Relaxed crystal structures

LaYGe2O7 (Imma), relaxed in r2SCAN:
{"group": "Imma", "cell": {"a": 7.152, "b": 7.105, "c": 10.128}, "sites": [["La", "4b", 0, 0, 0.5], ["Y", "4d", 0.25, 0.25, 0.75], ["Ge", "4a", 0, 0, 0], ["Ge", "4c", 0.25, 0.25, 0.25], ["O", "16j", 0.1961, 0.4515, 0.1275], ["O", "4e", 0, 0.25, 0.3212], ["O", "4e", 0, 0.25, 0.9269], ["O", "4e", 0, 0.25, 0.6378]]}

Y4TiGe3O14 (R-3m), relaxed in r2SCAN:
{"group": "R-3m", "cell": {"a": 7.03, "c": 17.329}, "sites": [["Y", "3b", 0, 0, 0.5], ["Y", "9e", 0.5, 0, 0], ["Ti", "3a", 0, 0, 0], ["Ge", "9d", 0.5, 0, 0.5], ["O", "18h", 0.8627, 0.1373, 0.059], ["O", "18h", 0.1346, 0.8654, 0.1906], ["O", "6c", 0, 0, 0.3753]]}
